Relaxed point defects in Sr4Li4AsSb3 (Pmc21)

Each is one defect in a periodic cell, named by the atoms that it adds and removes. Nearby atoms may have rearranged, and its site needn't be the most stable one. Unless it was free, the lattice is the bulk crystal's, which may come from another functional.

Sr in place of one As atom (As3Li16Sb12Sr17, charge -3), relaxed in r2SCAN:
48
Lattice="0 -8.4387 -7.957 0 8.4387 -7.957 9.4784 0 -7.957" pbc="T T T"
Sr 6.916 -0.451 -19.927
Sb 7.191 2.807 -18.205
Sb 4.654 -1.347 -17.731
Li 7.245 -2.72 -17.208
Sr 4.771 3.886 -15.995
Sr 7.034 0.306 -15.949
Sr 2.239 0.354 -15.909
Sr 9.476 3.848 -15.856
Li 9.471 -1.458 -14.891
Li 4.675 -1.468 -14.711
Sb 2.376 -2.971 -14.195
Sb 7.078 -2.818 -14.227
Sb 7.114 5.465 -14.202
As 9.472 1.245 -14.016
Sb 4.814 1.387 -13.768
Li 6.915 -5.566 -13.413
Li 2.586 2.903 -13.378
Li 7.304 2.697 -13.306
Sr 0.034 1.267 -12.469
Sr 4.712 -3.879 -11.983
Sr 2.6 -0.473 -12.003
Sr 7.251 -0.306 -12.037
Sr 4.785 4.561 -11.957
Sr 9.463 -3.709 -11.938
Sr 0.003 -3.609 -11.855
Li 4.667 -6.973 -10.694
Li 4.81 1.474 -10.7
Sb 2.329 -5.484 -10.218
Sb 2.305 2.811 -10.245
Sb 7.156 2.919 -10.194
As 0.007 -1.193 -9.873
Sb 4.834 -1.349 -9.797
Li 0.006 1.3 -9.589
Li 2.213 -2.721 -9.26
Li 7.267 -2.678 -9.34
Li 2.226 5.774 -9.302
Sr 2.421 0.291 -8.022
Sr 4.703 3.853 -8.038
Sr 7.274 0.322 -7.944
Sr 0.007 -4.816 -7.708
Li 4.781 -1.461 -6.747
Li 0.005 6.862 -6.68
Sb 2.382 -2.784 -6.261
Sb 4.647 1.329 -5.792
Li 2.175 2.694 -5.345
Sr 2.205 -0.281 -4.068
Li 0.006 1.458 -2.377
As 0.004 -1.334 -1.91

Sr in place of one As atom (As3Li16Sb12Sr17, charge +2, atomic moments summing to 0.3 μB), relaxed in r2SCAN:
48
Lattice="0 -8.4387 -7.957 0 8.4387 -7.957 9.4784 0 -7.957" pbc="T T T"
Sr 6.801 -0.562 -19.901
Sr 9.472 -3.686 -19.818
Sb 7.223 2.816 -18.248
Sb 4.636 -1.372 -17.702
Li 7.221 -2.709 -17.196
Sr 2.329 0.363 -15.97
Sr 4.768 3.88 -15.992
Sr 7 0.289 -15.948
Li 9.424 6.887 -14.872
Li 4.714 -1.492 -14.687
Sb 2.324 -2.861 -14.184
Sb 7.138 -2.879 -14.2
Sb 7.12 5.493 -14.205
As 9.474 1.239 -14.079
Sb 4.762 1.318 -13.745
Li 6.942 -5.581 -13.36
Li 2.528 2.904 -13.38
Li 7.279 2.692 -13.307
Sr 0.007 1.303 -12.279
Sr 4.726 -3.91 -11.968
Sr 7.244 -0.284 -12.016
Sr 4.754 4.53 -11.963
Sr 2.704 -0.533 -11.897
Li 4.69 -6.955 -10.707
Li 4.799 1.487 -10.697
Sb 2.263 2.816 -10.27
Sb 2.329 -5.517 -10.214
Sb 7.156 2.921 -10.201
As 0.004 -1.207 -9.963
Sb 4.851 -1.383 -9.746
Li 0.008 1.242 -9.315
Li 2.261 -2.698 -9.248
Li 7.257 -2.675 -9.25
Li 2.206 5.793 -9.242
Sr 2.492 0.295 -7.975
Sr 7.134 0.357 -8.017
Sr 4.696 3.902 -8.035
Sr 0.039 -4.642 -7.865
Sr 0 3.846 -7.871
Li 0.013 -1.387 -6.898
Li 4.786 -1.5 -6.748
Sb 2.376 -2.81 -6.251
Sb 4.704 1.373 -5.793
Li 2.181 2.713 -5.343
Sr 2.254 -0.265 -4.064
Sr 0.028 -3.533 -3.887
Li 0 1.482 -2.543
As 0.001 -1.192 -1.808

Sr in place of one As atom (As3Li16Sb12Sr17, charge +4, atomic moments summing to 0.2 μB), loosely relaxed in r2SCAN:
48
Lattice="0 -8.4387 -7.957 0 8.4387 -7.957 9.4784 0 -7.957" pbc="T T T"
Sr 9.477 -3.688 -19.855
Sr 6.766 -0.585 -19.862
Sb 7.225 2.807 -18.248
As 9.47 -1.216 -17.934
Sb 4.623 -1.402 -17.709
Li 7.171 -2.7 -17.224
Sr 2.379 0.344 -16.052
Sr 4.761 3.884 -15.986
Sr 6.959 0.27 -15.932
Sr 9.475 3.835 -15.835
Li 4.707 -1.518 -14.693
Sb 2.333 -2.866 -14.208
Sb 7.143 -2.877 -14.204
Sb 7.152 5.572 -14.208
Sb 4.696 1.317 -13.751
Li 6.935 -5.5 -13.276
Li 7.278 2.707 -13.314
Li 2.551 2.934 -13.289
Sr 4.714 -3.903 -11.965
Sr 7.239 -0.274 -12.031
Sr 0.008 1.234 -12.028
Sr 4.773 4.534 -11.97
Sr 2.712 -0.591 -11.902
Li 4.688 -6.946 -10.725
Li 4.784 1.484 -10.723
Sb 2.252 2.814 -10.29
Sb 2.333 -5.512 -10.226
Sb 7.148 2.92 -10.23
Sb 4.854 -1.395 -9.745
As 9.477 -1.156 -9.739
Li 2.302 -2.696 -9.26
Li 7.254 -2.672 -9.242
Li 2.21 5.763 -9.245
Li 0.001 1.187 -9.108
Sr 7.104 0.357 -8.085
Sr 0.001 -4.501 -8.01
Sr 2.53 0.281 -7.972
Sr 4.72 3.893 -8.031
Li 0.005 6.807 -7.066
Li 0.007 -1.362 -6.857
Li 4.791 -1.52 -6.752
Sb 2.346 -2.865 -6.248
As 0.001 1.239 -6.154
Sb 4.785 1.353 -5.791
Li 2.204 2.721 -5.352
Sr 2.246 -0.265 -4.081
Sr 0.004 -3.431 -3.858
Li 0.003 1.495 -2.56

Sr in place of one As atom (As3Li16Sb12Sr17, charge -2, atomic moments summing to 0.2 μB), loosely relaxed in r2SCAN:
48
Lattice="0 -8.4387 -7.957 0 8.4387 -7.957 9.4784 0 -7.957" pbc="T T T"
Sr 6.905 -0.481 -19.935
Sr 9.477 -3.584 -19.815
Sb 7.203 2.799 -18.228
Sb 4.672 -1.34 -17.711
Li 7.217 -2.707 -17.191
Sr 4.769 3.845 -15.966
Sr 7.076 0.303 -15.923
Sr 2.259 0.365 -15.91
Sr 9.47 3.765 -15.806
Sr 9.467 -4.715 -15.72
Li 4.689 -1.472 -14.716
Li 9.475 6.827 -14.659
Sb 2.374 -2.974 -14.205
Sb 7.076 -2.818 -14.205
Sb 7.116 5.439 -14.212
Sb 4.815 1.344 -13.756
Li 6.913 -5.553 -13.425
Li 2.579 2.869 -13.39
Li 7.287 2.676 -13.255
Sr 0.007 1.354 -12.643
Sr 4.71 -3.868 -11.996
Sr 2.592 -0.493 -11.96
Sr 7.239 -0.335 -12.038
Sr 4.784 4.566 -11.98
Sr 9.472 -3.651 -11.885
Li 4.671 -6.974 -10.714
Li 4.802 1.472 -10.718
Sb 2.284 2.801 -10.288
Sb 2.321 -5.482 -10.223
Sb 7.148 2.938 -10.206
Sb 4.825 -1.354 -9.754
As 0.007 -1.217 -9.816
Li 0.008 1.286 -9.742
Li 7.265 -2.684 -9.279
Li 2.22 5.786 -9.257
Li 2.232 -2.709 -9.207
Sr 2.402 0.305 -7.968
Sr 7.253 0.331 -7.98
Sr 4.702 3.843 -8.014
Li 0.005 -1.429 -6.879
Li 4.79 -1.477 -6.762
Sb 2.385 -2.806 -6.249
As 0.005 1.233 -5.957
Sb 4.666 1.326 -5.795
Li 2.201 2.689 -5.293
Sr 2.238 -0.316 -4.074
Li -0.001 1.506 -2.595
As 0.011 -1.269 -1.894

Sr in place of one Sb atom (As4Li16Sb11Sr17, charge +1, atomic moments summing to 0.5 μB), relaxed in r2SCAN:
48
Lattice="0 -8.4387 -7.957 0 8.4387 -7.957 9.4784 0 -7.957" pbc="T T T"
As 9.434 1.299 -21.742
Sr 7.156 -0.293 -19.986
Sr 9.463 -3.766 -19.812
Li 9.434 1.514 -18.747
Sb 7.116 2.909 -18.175
As 9.415 -1.301 -17.76
Sb 4.741 -1.256 -17.719
Li 7.206 -2.639 -17.226
Sr 9.453 -4.7 -15.889
Sr 2.337 0.373 -15.93
Sr 7.148 0.363 -15.928
Sr 4.741 3.753 -15.845
Li 9.445 -1.526 -14.782
Li 4.731 -1.451 -14.604
Sb 2.322 -2.943 -14.203
Sb 7.154 -2.929 -14.2
Sb 7.159 5.58 -14.221
Li 2.087 2.787 -13.363
Li 7.186 -5.73 -13.295
Li 7.426 2.773 -13.346
Sr 4.747 1.297 -12.303
Sr 4.738 -3.831 -11.979
Sr 1.952 -0.495 -11.997
Sr 7.518 -0.502 -11.977
Sr 4.744 4.8 -11.974
Li 4.733 -6.941 -10.695
Sb 2.439 2.822 -10.282
Sb 7.047 2.825 -10.279
Sb 2.356 -5.527 -10.215
Sb 4.743 -1.268 -9.92
Li 2.285 -2.727 -9.264
Li 7.18 -2.73 -9.258
Li 4.738 1.367 -9.262
Li 2.26 5.789 -9.272
Sr 2.132 0.275 -8.016
Sr 7.361 0.287 -8.017
Sr 4.735 4.074 -8
Sr 0.02 3.717 -7.936
Li 4.757 -1.433 -6.907
Li 0.043 6.88 -6.884
Sb 2.326 -2.861 -6.263
Sb 4.74 1.339 -6.024
As 0.052 1.259 -5.835
Li 2.284 2.694 -5.341
Sr 2.325 -0.31 -4.073
Sr 0.018 -3.784 -3.907
Li 0.043 1.519 -2.837
As 0.069 -1.308 -1.841

Sr in place of one Sb atom (As4Li16Sb11Sr17, charge +3), relaxed in r2SCAN:
48
Lattice="0 -8.4387 -7.957 0 8.4387 -7.957 9.4784 0 -7.957" pbc="T T T"
Sr 7.146 -0.275 -19.995
Sr 9.46 -3.755 -19.794
Li 9.44 1.557 -18.778
Sb 7.124 2.917 -18.173
As 9.399 -1.325 -17.729
Sb 4.735 -1.201 -17.679
Li 7.184 -2.648 -17.209
Sr 7.241 0.342 -15.999
Sr 2.24 0.375 -16.001
Sr 4.741 3.858 -15.966
Sr 9.448 -4.654 -15.883
Li 9.46 -1.525 -14.736
Li 4.727 -1.448 -14.734
Sb 2.343 -2.88 -14.188
Sb 7.124 -2.859 -14.187
Sb 7.135 5.535 -14.2
As 9.475 1.208 -13.783
As 0.004 1.335 -13.766
Li 7.177 -5.702 -13.286
Li 2.066 2.805 -13.309
Li 7.453 2.788 -13.287
Sr 4.746 1.283 -12.145
Sr 4.733 -3.852 -12
Sr 1.886 -0.528 -11.937
Sr 7.576 -0.549 -11.916
Sr 4.749 4.887 -11.933
Li 4.736 -6.927 -10.689
Sb 2.457 2.822 -10.289
Sb 7.031 2.824 -10.289
Sb 2.347 -5.519 -10.224
Sb 4.739 -1.269 -9.931
Li 2.271 -2.723 -9.256
Li 7.21 -2.722 -9.247
Li 2.278 5.784 -9.245
Li 4.743 1.342 -9.123
Sr 2.12 0.272 -8.014
Sr 7.379 0.296 -7.99
Sr 4.739 4.068 -7.977
Sr 0.033 3.728 -7.933
Li 4.754 -1.418 -6.893
Li 0.032 6.833 -6.889
Sb 2.362 -2.91 -6.249
Sb 4.737 1.339 -6.03
Li 2.273 2.704 -5.328
Sr 2.344 -0.298 -4.068
Sr 0.019 -3.788 -3.9
Li 0.038 1.548 -2.869
As 0.081 -1.333 -1.797

Sr in place of one Sb atom (As4Li16Sb11Sr17, charge +5), loosely relaxed in r2SCAN:
48
Lattice="0 -8.4387 -7.957 0 8.4387 -7.957 9.4784 0 -7.957" pbc="T T T"
Sr 7.148 -0.29 -19.999
Li 9.439 1.58 -18.827
Sb 7.134 2.928 -18.186
As 9.403 -1.358 -17.723
Sb 4.738 -1.131 -17.599
Li 7.183 -2.662 -17.188
Sr 2.119 0.335 -16.08
Sr 7.375 0.327 -16.093
Sr 9.451 -4.687 -15.885
Li 4.753 -1.602 -14.836
Li 9.476 -1.591 -14.774
Sb 2.358 -2.84 -14.201
Sb 7.128 -2.849 -14.201
Sb 7.099 5.48 -14.2
As 9.438 1.237 -13.789
As 0.045 1.254 -13.787
Li 7.212 -5.711 -13.268
Li 7.55 2.85 -13.212
Li 1.935 2.859 -13.199
Sr 4.742 -3.852 -12.045
Sr 4.739 1.306 -12.01
Sr 1.871 -0.557 -11.903
Sr 7.602 -0.565 -11.906
Sr 4.744 4.946 -11.891
Sr 0.007 -3.739 -11.836
Sr 9.477 -3.727 -11.833
Li 4.739 -6.906 -10.696
Sb 2.467 2.81 -10.322
Sb 7.011 2.811 -10.316
Sb 2.345 -5.521 -10.232
Sb 4.73 -1.265 -9.953
Li 2.214 -2.723 -9.266
Li 7.25 -2.716 -9.26
Li 2.284 5.785 -9.233
Li 4.736 1.296 -9.018
Sr 4.733 -4.389 -8.177
Sr 2.101 0.265 -8.001
Sr 7.378 0.271 -7.995
Sr 4.738 4.019 -7.981
Sr 0.029 3.755 -7.933
Li 4.747 -1.398 -6.836
Li 0.015 6.846 -6.829
Sb 2.387 -2.961 -6.243
Sb 4.741 1.329 -6.028
Li 2.292 2.723 -5.324
Sr 2.331 -0.285 -4.08
Li 0.029 1.565 -2.894
As 0.073 -1.345 -1.799

Sr in place of one Sb atom (As4Li16Sb11Sr17, charge -1), relaxed in r2SCAN:
48
Lattice="0 -8.4387 -7.957 0 8.4387 -7.957 9.4784 0 -7.957" pbc="T T T"
As 9.404 1.273 -21.74
Sr 7.161 -0.309 -19.976
Sr 9.475 -3.736 -19.808
Li 9.43 1.506 -18.74
Sb 7.107 2.914 -18.186
As 9.435 -1.275 -17.763
Sb 4.749 -1.259 -17.735
Li 7.228 -2.607 -17.211
Sr 9.456 -4.752 -15.885
Sr 2.341 0.354 -15.913
Sr 7.139 0.381 -15.875
Sr 9.474 3.695 -15.873
Sr 4.743 3.741 -15.813
Li 9.445 -1.555 -14.797
Li 4.722 -1.499 -14.58
Sb 2.312 -2.968 -14.205
Sb 7.174 -2.945 -14.207
Sb 7.151 5.607 -14.219
Li 2.076 2.782 -13.399
Li 7.19 -5.738 -13.283
Li 7.44 2.774 -13.349
Sr 4.757 1.294 -12.336
Sr 4.742 -3.751 -11.986
Sr 7.462 -0.453 -11.998
Sr 2.039 -0.43 -12.026
Sr 4.731 4.718 -11.975
Li 4.729 -6.923 -10.766
Sb 7.063 2.825 -10.269
Sb 2.361 -5.516 -10.217
Sb 2.43 2.823 -10.248
Sb 4.743 -1.271 -9.869
Li 2.276 -2.726 -9.276
Li 7.177 -2.732 -9.257
Li 4.742 1.372 -9.346
Li 2.254 5.778 -9.278
Sr 2.144 0.284 -7.998
Sr 7.342 0.285 -8.029
Sr 4.735 4.047 -8.004
Li 4.758 -1.435 -6.876
Li 0.031 6.887 -6.871
Sb 2.311 -2.866 -6.258
Sb 4.742 1.338 -5.994
As 0.084 1.293 -5.817
Li 2.289 2.695 -5.325
Sr 2.307 -0.347 -4.083
Sr 0.01 -3.758 -3.908
Li 0.049 1.545 -2.884
As 0.058 -1.315 -1.837

Sr in place of one Sb atom (As4Li16Sb11Sr17, charge -3), loosely relaxed in r2SCAN:
48
Lattice="0 -8.4387 -7.957 0 8.4387 -7.957 9.4784 0 -7.957" pbc="T T T"
As 9.38 1.245 -21.74
Sr 7.128 -0.292 -19.992
Li 9.426 1.521 -18.712
Sb 7.124 2.928 -18.175
Sb 4.728 -1.316 -17.752
As 9.418 -1.277 -17.753
Li 7.223 -2.632 -17.216
Sr 9.475 -4.751 -15.877
Sr 2.384 0.385 -15.894
Sr 9.473 3.723 -15.858
Sr 7.119 0.375 -15.845
Sr 4.745 3.622 -15.711
Li 9.431 -1.568 -14.836
Li 4.726 -1.484 -14.628
Sb 7.171 -2.96 -14.193
Sb 2.321 -2.937 -14.203
Sb 7.142 5.623 -14.217
Li 7.183 -5.743 -13.319
Li 2.042 2.763 -13.348
Li 7.458 2.795 -13.285
Sr 4.781 1.259 -12.379
Sr 4.714 4.665 -12.055
Sr 4.765 -3.803 -12.012
Sr 7.464 -0.457 -12.028
Sr 2.05 -0.394 -12.014
Sr 0.001 -3.719 -11.838
Li 4.745 -6.951 -10.566
Sb 7.089 2.833 -10.251
Sb 2.365 -5.512 -10.216
Sb 2.404 2.816 -10.249
Sb 4.749 -1.272 -9.903
Li 4.724 1.373 -9.352
Li 2.324 -2.722 -9.258
Li 7.159 -2.745 -9.285
Li 2.277 5.799 -9.302
Sr 2.115 0.319 -7.991
Sr 7.326 0.279 -8.046
Sr 4.733 4.041 -8.015
Li 4.719 -1.474 -6.921
Li 0.03 6.915 -6.85
Sb 2.314 -2.842 -6.282
Sb 4.738 1.344 -6.023
As 0.078 1.345 -5.807
Li 2.289 2.722 -5.345
Sr 2.336 -0.308 -4.117
Sr 0.014 -3.746 -3.921
Li 0.058 1.556 -2.886
As 0.081 -1.293 -1.864

Sr in place of one Sb atom (As4Li16Sb11Sr17, charge +2, atomic moments summing to 0.3 μB), relaxed in r2SCAN:
48
Lattice="0 -8.4387 -7.957 0 8.4387 -7.957 9.4784 0 -7.957" pbc="T T T"
As 9.4 1.31 -21.746
Sr 7.156 -0.287 -19.99
Sr 9.457 -3.77 -19.805
Li 9.431 1.533 -18.746
Sb 7.121 2.915 -18.177
As 9.41 -1.31 -17.741
Sb 4.741 -1.214 -17.686
Li 7.195 -2.631 -17.215
Sr 2.241 0.371 -15.959
Sr 7.232 0.37 -15.961
Sr 9.435 -4.681 -15.891
Sr 4.764 3.76 -15.897
Li 9.472 -1.535 -14.776
Li 4.7 -1.449 -14.732
Sb 2.335 -2.909 -14.199
Sb 7.122 -2.855 -14.19
Sb 7.139 5.546 -14.213
Li 7.161 -5.719 -13.295
Li 2.052 2.726 -13.338
Li 7.447 2.731 -13.343
Sr 4.75 1.273 -12.278
Sr 4.733 -3.845 -11.979
Sr 1.904 -0.493 -11.985
Sr 7.581 -0.489 -11.951
Sr 4.758 4.844 -11.935
Li 4.736 -6.939 -10.703
Sb 2.447 2.829 -10.293
Sb 7.038 2.828 -10.28
Sb 2.361 -5.524 -10.21
Sb 4.743 -1.269 -9.944
Li 2.292 -2.734 -9.26
Li 7.184 -2.729 -9.264
Li 2.27 5.793 -9.264
Li 4.741 1.359 -9.228
Sr 2.136 0.279 -8.029
Sr 7.354 0.287 -8.019
Sr 4.733 4.062 -7.992
Sr 0.034 3.729 -7.936
Li 4.751 -1.448 -6.917
Li 0.02 6.868 -6.869
Sb 2.357 -2.931 -6.256
Sb 4.738 1.332 -6.032
As 0.08 1.244 -5.835
Li 2.299 2.697 -5.335
Sr 2.334 -0.307 -4.076
Sr 0.021 -3.788 -3.903
Li 0.053 1.535 -2.832
As 0.076 -1.316 -1.825

Sr in place of one Sb atom (As4Li16Sb11Sr17, charge -2, atomic moments summing to 0.2 μB), relaxed in r2SCAN:
48
Lattice="0 -8.4387 -7.957 0 8.4387 -7.957 9.4784 0 -7.957" pbc="T T T"
As 9.39 1.262 -21.74
Sr 7.151 -0.295 -19.997
Li 9.424 1.502 -18.709
Sb 7.114 2.934 -18.188
As 9.426 -1.264 -17.758
Sb 4.75 -1.299 -17.739
Li 7.242 -2.625 -17.22
Sr 9.465 -4.773 -15.868
Sr 2.377 0.361 -15.897
Sr 7.113 0.394 -15.864
Sr 9.477 3.726 -15.859
Sr 4.738 3.693 -15.757
Li 9.433 -1.578 -14.864
Li 4.733 -1.491 -14.583
Sb 2.323 -2.955 -14.205
Sb 7.172 -2.951 -14.209
Sb 7.15 5.609 -14.213
Li 7.182 -5.734 -13.31
Li 2.062 2.762 -13.338
Li 7.433 2.755 -13.297
Sr 4.759 1.291 -12.459
Sr 4.749 -3.782 -11.992
Sr 7.493 -0.476 -12.005
Sr 2.019 -0.444 -12.009
Sr 4.722 4.733 -11.995
Sr 0.009 -3.728 -11.86
Li 4.737 -6.941 -10.532
Sb 2.423 2.829 -10.255
Sb 7.065 2.817 -10.279
Sb 2.361 -5.508 -10.218
Sb 4.741 -1.26 -9.894
Li 4.736 1.382 -9.395
Li 2.307 -2.727 -9.258
Li 2.257 5.781 -9.298
Li 7.141 -2.744 -9.247
Sr 2.134 0.305 -7.991
Sr 7.331 0.285 -8.042
Sr 4.735 4.05 -8.006
Li 4.739 -1.459 -6.93
Li 0.037 6.922 -6.848
Sb 2.304 -2.847 -6.263
Sb 4.74 1.344 -6.018
As 0.096 1.321 -5.811
Li 2.298 2.716 -5.342
Sr 2.328 -0.322 -4.114
Sr 0.004 -3.746 -3.93
Li 0.054 1.539 -2.878
As 0.066 -1.316 -1.846

One interstitial Li atom (As8Li33Sb24Sr32, charge +1), relaxed in r2SCAN:
97
Lattice="9.4784 8.4387 -7.957 9.4784 -8.4387 -7.957 -9.4784 8.4387 -7.957" pbc="T T T"
Sr 7.2 8.102 -19.938
Sr 9.46 4.708 -19.751
Li 4.739 9.911 -18.666
Sb 7.113 2.927 -18.083
Sb 11.801 2.902 -18.107
Sb 4.739 7.146 -17.801
As 9.463 7.174 -17.695
Li 11.717 5.745 -17.15
Li 2.291 5.776 -17.181
Li 7.188 5.777 -17.18
Li 2.264 14.19 -17.147
Sr 2.298 0.341 -15.921
Sr 7.179 0.34 -15.92
Sr 11.765 0.35 -15.938
Sr 16.67 0.35 -15.94
Sr 4.74 3.824 -15.87
Sr 14.218 3.885 -15.909
Sr 2.262 8.808 -15.938
Sr 7.216 8.81 -15.938
Sr 4.74 12.307 -15.904
Sr 0.034 3.768 -15.759
Sr 9.446 3.768 -15.759
Sr -0.004 12.176 -15.773
Li 4.74 6.927 -15.134
Li 0.015 6.974 -14.703
Li 9.463 6.974 -14.702
Li 0.007 15.399 -14.725
Sb 11.803 5.54 -14.123
Sb 2.431 5.618 -14.064
Sb 7.047 5.618 -14.065
Sb 2.343 13.963 -14.119
As 0.006 1.264 -13.737
Sb 4.739 1.294 -13.68
As 9.473 1.264 -13.737
Sb 14.218 1.324 -13.735
As -0.031 9.718 -13.737
Sb 4.739 9.722 -13.719
Li -2.249 2.695 -13.19
Li 2.231 2.65 -13.166
Li 7.249 2.65 -13.166
Li 11.729 2.695 -13.19
Li -2.264 11.126 -13.19
Li 2.245 11.147 -13.185
Li 4.737 7.15 -12.755
Sr 11.756 -0.336 -11.981
Sr 4.739 -3.883 -11.903
Sr 14.218 -3.887 -11.943
Sr 2.278 -0.365 -11.939
Sr 7.2 -0.365 -11.938
Sr 4.74 4.312 -11.876
Sr -4.739 4.567 -11.916
Sr -2.309 8.094 -11.944
Sr 2.056 8.2 -11.896
Sr 7.421 8.2 -11.896
Sr 9.497 -3.73 -11.795
Sr 0.005 4.705 -11.783
Sr 9.474 4.706 -11.783
Li -0.009 1.468 -10.729
Li 9.488 1.468 -10.73
Li -4.739 9.896 -10.671
Li 4.739 9.861 -10.727
Li 4.739 1.361 -10.602
Li -0.073 9.968 -10.63
Sb 7.156 -5.536 -10.15
Sb -2.342 2.91 -10.156
Sb 11.82 2.911 -10.157
Sb 11.844 -5.512 -10.127
Sb 2.327 2.865 -10.133
Sb 7.152 2.865 -10.132
Sb 4.739 7.089 -9.884
Sb 4.739 -1.354 -9.709
As 9.495 -1.265 -9.738
Sb -4.739 7.112 -9.719
As -0.028 7.186 -9.73
As 9.508 7.186 -9.731
Li 7.24 -2.694 -9.194
Li -2.264 5.751 -9.19
Li 2.263 5.751 -9.234
Li 7.216 5.75 -9.234
Sr 2.282 0.328 -7.961
Sr 7.196 0.328 -7.961
Sr 4.74 3.867 -7.93
Sr 0.004 3.737 -7.817
Li -0.007 6.961 -6.768
Li 4.739 -1.458 -6.694
Li -4.74 6.968 -6.689
Li 4.739 6.986 -6.691
Sb 7.153 -2.9 -6.166
Sb -2.344 5.526 -6.163
Sb 2.349 5.551 -6.201
Sb 7.129 5.551 -6.2
As 0.031 1.28 -5.779
Sb 4.74 1.319 -5.743
Li -2.245 2.709 -5.228
Li 2.265 2.688 -5.233
Sr 2.309 -0.345 -3.988
Li 0.072 1.531 -2.678

As in place of one Li atom (As9Li31Sb24Sr32, charge +2), relaxed in r2SCAN:
96
Lattice="9.4784 8.4387 -7.957 9.4784 -8.4387 -7.957 -9.4784 8.4387 -7.957" pbc="T T T"
Sr 7.247 8.115 -19.943
Sr 9.486 4.715 -19.758
Li 4.74 9.925 -18.654
Sb 7.139 2.902 -18.109
Sb 11.834 2.884 -18.132
Sb 4.742 7.11 -17.665
As 9.484 7.193 -17.711
Li 2.202 5.731 -17.207
Li 7.281 5.73 -17.202
Li 11.738 5.76 -17.152
Li 2.251 14.196 -17.154
Sr 2.183 8.843 -15.967
Sr 7.296 8.843 -15.964
Sr 2.29 0.33 -15.938
Sr 7.19 0.33 -15.938
Sr 11.773 0.33 -15.931
Sr 16.665 0.332 -15.927
Sr 4.741 3.77 -15.935
Sr 14.218 3.861 -15.891
Sr 4.74 12.343 -15.933
Sr -0.038 3.682 -15.809
Sr 9.517 3.681 -15.806
Sr -0.014 12.186 -15.77
Li -0.039 6.983 -14.753
As 4.74 7.003 -14.792
Li 9.518 6.983 -14.753
Li 0.006 15.392 -14.722
Sb 2.321 5.543 -14.163
Sb 7.16 5.541 -14.163
Sb 11.804 5.517 -14.138
Sb 2.348 13.957 -14.129
As 0.016 1.258 -13.731
Sb 4.74 1.315 -13.703
As 9.466 1.256 -13.731
Sb 14.218 1.301 -13.675
As -0.002 9.677 -13.74
Sb 4.738 9.735 -13.714
Li 2.264 2.632 -13.154
Li 7.219 2.629 -13.153
Li -2.247 2.687 -13.182
Li 11.729 2.687 -13.18
Li -2.241 11.111 -13.182
Li 2.213 11.131 -13.176
Sr 14.219 -3.932 -11.962
Sr 2.298 -0.368 -11.952
Sr 7.181 -0.368 -11.954
Sr 11.711 -0.326 -11.979
Sr -2.296 8.074 -11.963
Sr 4.739 -3.82 -11.882
Sr 4.741 4.545 -11.9
Sr -4.737 4.569 -11.925
Sr 2.263 8.101 -11.921
Sr 7.217 8.101 -11.924
Sr 9.476 -3.724 -11.802
Sr -0.025 4.695 -11.761
Sr 9.505 4.697 -11.765
Li 4.74 1.448 -10.684
Li 0.023 1.488 -10.746
Li 9.457 1.487 -10.746
Li -4.739 9.866 -10.696
Li -0.012 9.914 -10.745
Li 4.739 9.873 -10.64
Sb 7.123 -5.555 -10.176
Sb 11.819 -5.535 -10.151
Sb -2.337 2.902 -10.157
Sb 2.35 2.92 -10.171
Sb 7.131 2.918 -10.17
Sb 11.816 2.903 -10.157
As 9.473 -1.247 -9.753
As 0.002 7.181 -9.756
As 9.477 7.181 -9.756
Sb 4.74 -1.32 -9.718
Sb -4.738 7.107 -9.73
Sb 4.741 7.109 -9.748
Li 7.219 -2.681 -9.196
Li -2.25 5.756 -9.197
Li 2.258 5.755 -9.2
Li 7.223 5.755 -9.199
Sr 2.316 0.369 -7.99
Sr 7.164 0.368 -7.986
Sr 4.74 3.884 -7.927
Sr 0.015 3.749 -7.816
Li -0.004 6.952 -6.764
Li 4.739 -1.454 -6.707
Li -4.738 6.98 -6.706
Li 4.741 6.979 -6.684
Sb 7.153 -2.923 -6.182
Sb -2.347 5.517 -6.171
Sb 2.345 5.546 -6.157
Sb 7.136 5.545 -6.156
As 0.005 1.241 -5.783
Sb 4.741 1.324 -5.747
Li -2.212 2.691 -5.22
Li 2.246 2.674 -5.225
Sr 2.298 -0.363 -4.004
Li 0.013 1.475 -2.788
